Relaxed structures: Ia-3 Ho2O3(110) on F-43m ZnS(110)

1 cell of Ho2O3(110) on 4 of ZnS(110), with [1-1-1] along [1-1-1]; the film is strained by +2.3% and +2.3% in the plane and −1.8% along its normal. The learned potential PET-MAD placed the film on the substrate, for up to three pairs of terminations. DFT then relaxed up to 6 Å on each side of the interface, with the rest of the substrate held and the rest of the film rigid, and the same atoms of each slab alone.

The interface (40 Ho, 60 O, 40 S and 40 Zn atoms), relaxed in r2SCAN+rVV10:
180
Lattice="7.595 5.3705 0 -7.595 5.3705 0 0 0 50.4" pbc="T T F"
S -3.799 4.121 7.236
S -0.002 4.121 7.236
S 3.796 4.121 7.236
S -0.002 9.491 7.236
Zn -1.902 3.067 7.801
Zn 1.896 3.067 7.801
Zn -1.902 8.438 7.801
Zn 1.896 8.438 7.801
Zn -3.796 5.366 9.176
Zn 0.002 5.366 9.176
Zn 3.799 5.366 9.176
Zn 0.002 10.737 9.176
S -1.898 1.343 9.278
S 1.9 1.343 9.278
S -1.898 6.714 9.278
S 1.9 6.714 9.278
S -3.796 4.047 11.135
S 0.001 4.047 11.135
S 3.799 4.047 11.135
S 0.001 9.418 11.135
Zn -1.898 2.696 11.184
Zn 1.9 2.696 11.184
Zn -1.898 8.066 11.184
Zn 1.9 8.066 11.184
Zn 0 0 13.055
S -1.899 1.343 13.055
S 1.899 1.343 13.055
Zn -3.798 5.37 13.055
Zn 0 5.37 13.055
Zn 3.798 5.371 13.055
S -1.899 6.713 13.055
S 1.899 6.713 13.055
Zn -1.899 2.685 14.953
Zn 1.899 2.685 14.953
S -3.798 4.028 14.953
S 0 4.028 14.953
S 3.798 4.028 14.953
Zn -1.899 8.056 14.953
Zn 1.899 8.056 14.953
S 0 9.398 14.953
Zn 0 0 16.852
S -1.899 1.343 16.852
S 1.899 1.343 16.852
Zn -3.798 5.37 16.852
Zn 0 5.37 16.852
Zn 3.798 5.371 16.852
S -1.899 6.713 16.852
S 1.899 6.713 16.852
Zn -1.899 2.685 18.751
Zn 1.899 2.685 18.751
S -3.798 4.028 18.751
S 0 4.028 18.751
S 3.798 4.028 18.751
Zn -1.899 8.056 18.751
Zn 1.899 8.056 18.751
S 0 9.398 18.751
S -5.696 6.706 20.632
S -1.899 6.695 20.618
S 1.902 6.684 20.628
S 5.699 6.701 20.635
Zn 0 5.349 20.679
Zn 3.809 5.343 20.695
Zn -3.8 5.362 20.656
Zn -0.004 10.725 20.667
Zn -1.883 2.707 22.488
Zn 1.927 2.725 22.474
S -3.816 4 22.53
Zn -1.91 7.971 22.538
Zn 1.876 8.049 22.489
S 0.025 4.04 22.608
S -0.034 9.385 22.578
S 3.836 4.054 22.669
S -5.678 6.721 24.343
Zn -0.005 0.092 24.413
S -1.875 1.458 24.436
S -1.917 6.587 24.382
S 1.895 6.781 24.415
Zn -3.852 5.299 24.477
Zn 3.809 5.551 24.548
Zn 0.06 5.409 24.586
O -3.964 4.184 26.133
O 0.02 9.977 26.147
Ho 2.214 3.094 26.332
O 0.169 4.272 26.275
O 3.76 4.684 26.32
Ho -1.907 3.405 26.417
Ho -1.893 8.659 26.409
Ho 1.57 8.408 26.622
O -3.567 7.402 26.882
O -0.311 7.372 26.915
O -1.836 1.776 27.812
O 1.571 1.868 27.964
Ho -4.059 5.678 27.969
Ho -0.048 0.327 28.142
O 2.075 6.721 28.092
Ho 0.018 5.721 28.156
O -2.049 4.623 28.253
O 5.824 4.283 28.424
Ho 4.048 5.729 28.363
O -5.848 4.296 28.462
Ho -1.658 2.99 29.796
O -3.791 6.741 29.872
O -0.265 7.191 29.875
Ho 1.852 2.658 30.035
O 0.286 4.267 29.959
O 3.426 4.281 30.012
Ho 1.857 7.982 30.005
O -0.139 1.383 30.16
O 4.02 7.189 30.152
Ho -2.205 8.344 30.191
O -5.645 4.264 31.503
O -2.124 4.186 31.586
Ho -0.306 5.682 31.593
O 5.805 4.61 31.724
Ho -3.846 5.657 31.818
Ho 3.751 5.659 31.819
O 1.692 6.706 31.915
Ho 0.21 0.263 32.044
O 2.027 1.759 32.05
O -2.05 7.051 32.133
Ho 2.103 8.344 33.417
O 3.505 4.125 33.472
O 0.031 4.563 33.477
Ho -1.95 3.303 33.639
O 4.076 7.053 33.581
Ho -1.952 8.703 33.642
O -0.378 1.681 33.7
O -3.925 4.562 33.805
O 0.194 9.493 33.809
Ho 1.595 2.977 33.864
O -1.848 7.051 35.148
Ho 3.494 5.64 35.237
O 1.676 7.128 35.232
O -5.588 6.703 35.365
Ho -0.049 0.285 35.463
Ho -0.046 5.658 35.462
O 5.489 4.61 35.561
O -1.769 4.189 35.693
Ho -3.587 5.676 35.687
O 1.754 4.264 35.776
O -0.292 1.82 37.116
O 3.829 6.756 37.121
Ho -1.69 8.337 37.062
O 0.281 9.635 37.227
Ho 1.856 2.611 37.283
O -4.171 4.265 37.344
Ho 1.853 8.014 37.286
O -0.128 6.752 37.449
Ho -2.2 2.973 37.507
O -3.601 7.191 37.453
O 1.927 4.264 38.811
Ho -0.312 0.299 38.91
O 5.48 4.175 38.901
O -1.788 4.61 39.06
Ho -3.844 5.649 39.127
Ho 3.754 5.662 39.114
O 1.69 1.323 39.204
Ho 0.226 5.637 39.333
O 2.024 7.138 39.388
O -2.048 1.702 39.46
Ho 2.101 2.92 40.77
O 0.034 9.892 40.807
O -4.096 4.135 40.855
O -3.543 7.052 40.869
Ho -1.953 8.644 41.006
Ho -1.962 3.347 41.088
O 3.684 4.569 41.099
O -0.334 7.023 41.104
O 0.195 4.144 41.169
Ho 1.647 8.271 41.381
O -1.898 1.635 42.471
O 1.649 1.687 42.5
Ho -4.186 5.595 42.538
Ho -0.017 0.214 42.704
Ho -0.04 5.618 42.681
O -2.085 4.945 42.84
O 2.021 6.488 42.791
Ho 4.118 5.667 42.874
O 5.742 4.212 43.01
O -5.869 4.316 43.073

The strained slab of Ia-3 Ho2O3(110) alone (40 Ho and 60 O atoms), relaxed in r2SCAN+rVV10:
100
Lattice="7.595 5.3705 0 -7.595 5.3705 0 0 0 30.24" pbc="T T F"
O -0.069 9.973 6.737
Ho 2.216 3.075 6.841
O -4.041 3.892 6.818
O -3.585 7.173 6.885
Ho -1.946 3.404 7.032
O 0.187 4.006 7.006
Ho -1.913 8.717 7.028
O 3.66 4.548 7.103
O -0.38 7.236 7.174
Ho 1.505 8.475 7.186
O -1.862 1.73 8.311
Ho -4.081 5.656 8.347
O 1.699 1.792 8.465
Ho -0.059 0.332 8.636
Ho 0.033 5.681 8.58
O 2.027 6.748 8.604
O -2.063 4.622 8.754
Ho 3.994 5.723 8.913
O -5.904 4.294 8.985
O 5.824 4.251 8.985
Ho -1.652 2.993 10.32
O -3.757 6.726 10.317
O -0.277 7.182 10.351
Ho 1.866 2.646 10.529
O 0.288 4.262 10.459
Ho 1.842 7.98 10.518
O 3.421 4.273 10.563
O -0.132 1.403 10.669
O 4.012 7.21 10.684
Ho -2.199 8.325 10.735
O -5.635 4.267 12.009
O -2.114 4.189 12.092
Ho -0.296 5.685 12.098
O 5.815 4.613 12.23
Ho -3.836 5.66 12.324
Ho 3.761 5.662 12.324
O 1.702 6.709 12.421
Ho 0.22 0.266 12.55
O 2.037 1.762 12.556
O -2.04 7.054 12.639
Ho 2.113 8.347 13.923
O 3.515 4.128 13.977
O 0.041 4.566 13.983
Ho -1.939 3.306 14.145
O 4.086 7.056 14.087
Ho -1.942 8.706 14.147
O -0.368 1.683 14.205
O -3.915 4.565 14.31
O 0.204 9.496 14.314
Ho 1.605 2.98 14.369
Ho 3.504 5.643 15.743
O -1.838 7.054 15.653
O 1.686 7.131 15.738
O -5.578 6.706 15.871
Ho -0.039 0.288 15.969
Ho -0.036 5.661 15.968
O 5.499 4.613 16.067
O -1.759 4.192 16.199
Ho -3.577 5.679 16.193
O 1.764 4.267 16.282
O -0.281 1.823 17.622
O 3.839 6.759 17.626
Ho -1.68 8.34 17.568
O 0.291 9.638 17.733
Ho 1.866 2.614 17.789
Ho 1.863 8.017 17.792
O -4.161 4.268 17.85
Ho -2.19 2.976 18.013
O -0.118 6.755 17.954
O -3.591 7.194 17.958
O 1.937 4.267 19.316
Ho -0.302 0.302 19.416
O 5.49 4.177 19.407
O -1.778 4.613 19.566
Ho -3.834 5.652 19.633
Ho 3.764 5.665 19.619
O 1.7 1.326 19.71
Ho 0.236 5.64 19.839
O 2.034 7.141 19.894
O -2.038 1.705 19.966
Ho 2.111 2.923 21.276
O 0.044 9.895 21.313
O -4.086 4.138 21.361
O -3.533 7.054 21.375
Ho -1.943 8.647 21.511
Ho -1.951 3.35 21.593
O 3.695 4.572 21.604
O -0.324 7.026 21.61
O 0.205 4.146 21.674
Ho 1.657 8.274 21.887
O -1.888 1.637 22.977
O 1.659 1.69 23.006
Ho -4.176 5.598 23.044
Ho -0.007 0.217 23.21
Ho -0.03 5.621 23.187
O -2.075 4.948 23.345
O 2.031 6.491 23.296
Ho 4.128 5.67 23.38
O 5.753 4.215 23.516
O -5.859 4.319 23.579

The interface (40 Ho, 60 O, 40 S and 40 Zn atoms), relaxed in r2SCAN+rVV10:
180
Lattice="7.595 5.3705 0 -7.595 5.3705 0 0 0 50.4" pbc="T T F"
S -3.799 4.121 7.212
S -0.002 4.121 7.212
S 3.796 4.121 7.212
S -0.002 9.491 7.212
Zn -1.902 3.067 7.778
Zn 1.896 3.067 7.778
Zn -1.902 8.438 7.778
Zn 1.896 8.438 7.778
Zn -3.796 5.366 9.153
Zn 0.002 5.366 9.153
Zn 3.799 5.366 9.153
Zn 0.002 10.737 9.153
S -1.898 1.343 9.254
S 1.9 1.343 9.254
S -1.898 6.714 9.254
S 1.9 6.714 9.254
S -3.796 4.047 11.111
S 0.001 4.047 11.111
S 3.799 4.047 11.111
S 0.001 9.418 11.111
Zn -1.898 2.696 11.16
Zn 1.9 2.696 11.16
Zn -1.898 8.066 11.16
Zn 1.9 8.066 11.16
Zn 0 0 13.031
S -1.899 1.343 13.031
S 1.899 1.343 13.031
Zn -3.798 5.37 13.031
Zn 0 5.37 13.031
Zn 3.798 5.371 13.031
S -1.899 6.713 13.031
S 1.899 6.713 13.031
Zn -1.899 2.685 14.93
Zn 1.899 2.685 14.93
S -3.798 4.028 14.93
S 0 4.028 14.93
S 3.798 4.028 14.93
Zn -1.899 8.056 14.93
Zn 1.899 8.056 14.93
S 0 9.398 14.93
Zn 0 0 16.828
S -1.899 1.343 16.828
S 1.899 1.343 16.828
Zn -3.798 5.37 16.828
Zn 0 5.37 16.828
Zn 3.798 5.371 16.828
S -1.899 6.713 16.828
S 1.899 6.713 16.828
Zn -1.899 2.685 18.727
Zn 1.899 2.685 18.727
S -3.798 4.028 18.727
S 0 4.028 18.727
S 3.798 4.028 18.727
Zn -1.899 8.056 18.727
Zn 1.899 8.056 18.727
S 0 9.398 18.727
Zn -3.797 5.371 20.642
Zn -0.005 5.374 20.605
Zn 3.805 5.358 20.65
S -5.704 6.705 20.61
S -1.897 6.722 20.638
S 1.905 6.706 20.616
S 5.705 6.695 20.595
Zn 0.007 10.705 20.665
Zn -1.964 2.639 22.488
Zn 1.932 2.703 22.472
S -0.035 4.005 22.522
Zn 1.948 8.044 22.514
Zn -1.906 8.096 22.524
S 3.802 4.044 22.563
S -3.793 4.07 22.582
S 0.037 9.392 22.584
Zn -0.01 5.784 23.938
S 5.651 6.653 24.329
S 1.906 1.474 24.399
S 1.979 6.662 24.401
Zn 0.034 0.117 24.474
Zn -3.853 5.485 24.475
S -1.922 6.801 24.49
Zn 3.853 5.226 24.642
O 0.115 9.897 26.146
O -3.903 4.581 26.185
O 3.894 4.137 26.277
Ho -2.236 3.074 26.423
Ho 1.834 3.154 26.623
Ho 1.874 8.496 26.59
Ho -1.588 8.547 26.746
O -0.186 2.351 26.859
O 0.183 7.283 27.044
O 3.742 7.298 27.079
Ho 0.215 0.524 28.025
O 1.643 4.704 28.143
O 2.227 1.803 28.208
O -1.886 4.303 28.188
Ho -3.796 5.516 28.295
Ho 3.776 5.49 28.274
O 5.916 4.68 28.413
O -2.275 7.16 28.4
O -5.77 4.313 28.464
Ho -0.294 5.88 28.569
O -0.178 1.669 29.913
Ho 1.605 3.188 29.94
O 3.879 7.114 29.866
Ho -1.925 3.146 30.147
O 0.129 7.499 30.096
O 3.62 4.215 30.221
Ho -1.92 8.541 30.151
O -3.648 4.634 30.365
Ho 2.144 8.515 30.365
O -0.105 4.539 30.469
Ho 4.036 5.853 31.744
O 1.96 2.064 31.803
O -2.161 6.999 31.798
O 6.007 4.555 31.909
Ho -0.016 0.806 31.968
O -6.04 4.554 32.027
Ho -0.013 6.209 31.965
O -1.997 2.067 32.131
O 2.125 7 32.135
Ho -4.069 5.847 32.19
O 0.081 4.555 33.474
O 3.602 4.633 33.556
Ho -2.175 8.508 33.563
O -3.659 4.21 33.695
Ho 1.88 3.163 33.789
Ho 1.882 8.531 33.789
O -0.177 7.484 33.885
O 0.158 1.691 34.02
Ho -1.659 3.186 34.015
O -3.919 7.139 34.103
O 5.757 4.256 35.448
O -5.959 4.694 35.442
Ho 0.234 5.846 35.387
Ho -3.821 5.487 35.612
Ho 3.777 5.517 35.61
O 2.207 7.137 35.551
O -2.247 1.769 35.67
Ho -0.274 0.473 35.834
O 1.801 4.258 35.775
O -1.675 4.697 35.779
O -3.717 7.139 37.118
O -0.193 7.062 37.203
Ho 1.626 8.55 37.207
O 0.138 2.117 37.336
Ho -1.918 3.164 37.433
Ho -1.915 8.532 37.433
O -3.975 4.21 37.532
Ho 2.139 3.144 37.658
O 3.957 4.631 37.664
O -0.115 9.926 37.747
O -2.166 1.615 39.101
Ho -3.56 5.868 39.057
O 1.977 7.425 39.119
O -1.579 4.553 39.215
Ho 0.003 0.83 39.276
O 1.559 4.557 39.341
Ho -0.02 6.18 39.262
O 2.118 1.645 39.436
Ho 3.509 5.825 39.473
O -1.993 7.478 39.472
O -3.976 4.59 40.834
O 0.131 9.903 40.831
Ho -2.144 3.108 40.9
O 3.908 4.199 41.069
O -0.182 2.071 41.207
Ho 1.826 3.137 41.233
Ho 1.897 8.494 41.182
O 0.149 7.009 41.357
O 3.707 7.095 41.498
Ho -1.678 8.53 41.48
Ho 0.329 0.354 42.672
O 2.216 1.601 42.686
O -1.826 4.243 42.752
Ho 3.788 5.433 42.822
Ho -3.838 5.477 42.83
O 1.663 4.808 42.858
O 5.877 4.928 43.049
Ho -0.369 5.728 43.016
O -2.157 7.014 42.975
O -5.692 4.207 43.1

The strained slab of Ia-3 Ho2O3(110) alone (40 Ho and 60 O atoms), relaxed in r2SCAN+rVV10:
100
Lattice="7.595 5.3705 0 -7.595 5.3705 0 0 0 30.24" pbc="T T F"
O 0.123 9.885 6.737
O -3.912 4.603 6.806
Ho -2.287 3.16 6.954
O 3.931 3.869 7.003
O -0.187 2.34 7.062
Ho 1.886 3.198 7.147
Ho 1.853 8.626 7.127
O 0.2 7.165 7.331
Ho -1.559 8.615 7.292
O 3.744 7.207 7.369
Ho 0.197 0.559 8.418
O 1.64 4.68 8.613
O 2.173 1.802 8.699
O -1.864 4.272 8.691
Ho 3.796 5.464 8.703
Ho -3.8 5.552 8.788
O 5.939 4.697 8.936
O -2.211 7.141 8.913
O -5.787 4.325 8.988
Ho -0.278 5.907 9.018
O 3.887 7.127 10.311
O -0.189 1.701 10.383
Ho 1.599 3.193 10.437
O 0.151 7.503 10.553
Ho -1.917 8.548 10.643
Ho -1.919 3.159 10.654
O 3.624 4.221 10.7
O -3.643 4.64 10.861
O -0.093 4.563 10.944
Ho 2.158 8.523 10.856
Ho 4.039 5.859 12.225
O 1.963 2.069 12.284
O -2.157 7.005 12.279
Ho -0.013 0.812 12.449
O 6.011 4.561 12.39
Ho -0.01 6.215 12.446
O -6.036 4.56 12.508
O -1.993 2.073 12.612
O 2.128 7.005 12.616
Ho -4.066 5.853 12.671
O 0.084 4.561 13.955
O 3.605 4.639 14.038
Ho -2.172 8.514 14.044
O -3.656 4.216 14.176
Ho 1.883 3.168 14.27
Ho 1.885 8.537 14.27
O -0.174 7.49 14.366
O 0.161 1.696 14.501
Ho -1.656 3.192 14.496
O -3.916 7.145 14.584
O 5.761 4.262 15.929
O -5.956 4.7 15.923
Ho 0.237 5.851 15.869
O 2.21 7.142 16.032
Ho -3.818 5.492 16.093
Ho 3.78 5.522 16.091
O -2.244 1.774 16.151
Ho -0.271 0.478 16.315
O 1.804 4.263 16.256
O -1.672 4.703 16.26
O -3.714 7.144 17.599
O -0.19 7.068 17.684
Ho 1.629 8.556 17.688
O 0.141 2.122 17.817
Ho -1.914 3.17 17.914
Ho -1.912 8.538 17.914
O -3.972 4.215 18.013
Ho 2.142 3.149 18.139
O 3.96 4.636 18.145
O -0.112 9.932 18.228
Ho -3.557 5.874 19.538
O -2.163 1.62 19.582
O 1.981 7.43 19.6
O -1.576 4.559 19.696
Ho -0.017 6.186 19.743
Ho 0.006 0.835 19.757
O 1.562 4.562 19.822
O 2.121 1.651 19.917
Ho 3.512 5.831 19.954
O -1.99 7.484 19.954
O -3.972 4.596 21.316
O 0.135 9.908 21.312
Ho -2.141 3.113 21.381
O 3.911 4.204 21.55
O -0.178 2.077 21.688
Ho 1.829 3.143 21.715
Ho 1.9 8.5 21.663
O 0.153 7.015 21.838
O 3.71 7.101 21.979
Ho -1.675 8.536 21.961
Ho 0.333 0.359 23.154
O 2.219 1.607 23.167
O -1.823 4.249 23.233
O 1.666 4.814 23.339
Ho 3.791 5.439 23.303
Ho -3.835 5.482 23.312
O 5.88 4.933 23.53
Ho -0.366 5.733 23.497
O -2.154 7.02 23.456
O -5.689 4.212 23.581
